Relaxed structures: In0.625Ga0.375Sb/In0.4375Al0.375Ga0.1875Sb on In0.25Al0.75Sb(001)

Each layer is strained to the substrate's lattice, and an alloy is one quasirandom cell.

A superlattice of the two layers (Al11Ga11In26Sb48), relaxed in r2SCAN:
96
Lattice="8.8459 0 0 0 8.8459 0 0 0 38.5554" pbc="T T T"
Ga 4.435 4.441 0.747
In 8.845 4.439 0.761
In 4.428 8.832 0.766
In 8.839 8.827 0.761
Sb 2.323 4.422 2.341
Sb 6.532 4.444 2.34
Sb 2.21 0.002 2.462
Sb 6.636 8.832 2.462
In 2.255 2.253 4.113
In 6.598 2.255 4.075
In 2.256 6.594 4.114
In 6.598 6.595 4.108
Sb 8.827 2.318 5.748
Sb 8.835 6.528 5.759
Sb 4.45 2.211 5.86
Sb 4.442 6.635 5.872
In 8.802 0.002 7.338
Ga 4.455 4.42 7.348
Ga 8.803 4.42 7.341
Ga 4.464 0.003 7.356
Sb 2.205 4.421 8.753
Sb 2.308 0.001 8.854
Sb 6.627 4.422 8.917
Sb 6.535 0 9.019
In 2.244 2.247 10.487
Ga 6.597 2.244 10.482
In 2.244 6.597 10.487
Ga 6.597 6.601 10.483
Sb 8.751 2.211 12.014
Sb 8.75 6.634 12.018
Sb 4.514 2.308 12.123
Sb 4.515 6.536 12.128
In 4.457 0.002 13.723
In 8.808 0.002 13.719
Ga 4.466 4.419 13.711
In 8.818 4.42 13.717
Sb 2.32 4.419 15.265
Sb 6.536 4.41 15.337
Sb 2.209 0.003 15.381
Sb 6.634 0.013 15.454
In 2.251 2.249 17.043
In 2.253 6.596 17.033
In 6.598 2.25 17.102
In 6.599 6.596 17.055
Sb 0.018 2.31 18.73
Sb 8.845 6.532 18.695
Sb 4.406 2.211 18.838
Sb 4.43 6.632 18.805
Al 4.433 4.434 20.315
Al 8.835 4.435 20.312
Al 4.435 8.831 20.317
In 8.833 8.831 20.303
Sb 2.212 4.5 21.793
Sb 6.542 0.015 21.946
Sb 6.633 4.412 21.853
Sb 2.302 8.768 21.885
Al 6.605 2.242 23.447
Ga 2.242 6.604 23.396
Al 6.611 6.609 23.39
In 2.241 2.241 23.455
Sb 0.011 6.63 24.836
Sb 4.42 6.541 24.931
Sb 8.759 2.208 24.999
Sb 4.511 2.305 25.098
Al 4.432 4.483 26.618
In 8.836 4.479 26.622
In 4.434 8.789 26.616
In 8.836 8.781 26.62
Sb 2.304 4.517 28.213
Sb 6.54 4.531 28.229
Sb 6.633 8.745 28.328
Sb 2.213 8.754 28.31
In 2.244 2.242 29.856
In 6.601 2.245 29.859
Ga 2.241 6.605 29.852
Ga 6.607 6.606 29.854
Sb 8.836 6.541 31.312
Sb 4.436 6.628 31.405
Sb 0.001 2.304 31.51
Sb 4.419 2.208 31.607
Al 4.438 4.475 33.006
Al 8.829 4.483 33.004
Al 4.44 8.785 33.009
In 8.826 8.786 33.011
Sb 2.212 4.54 34.479
Sb 6.632 4.453 34.552
Sb 2.306 8.733 34.578
Sb 6.535 8.827 34.653
In 2.243 2.244 36.093
Al 6.602 2.247 36.1
Ga 2.247 6.602 36.135
Al 6.61 6.608 36.142
Sb 8.763 2.211 37.638
Sb 0.018 6.632 37.582
Sb 4.505 2.309 37.742
Sb 4.416 6.542 37.686
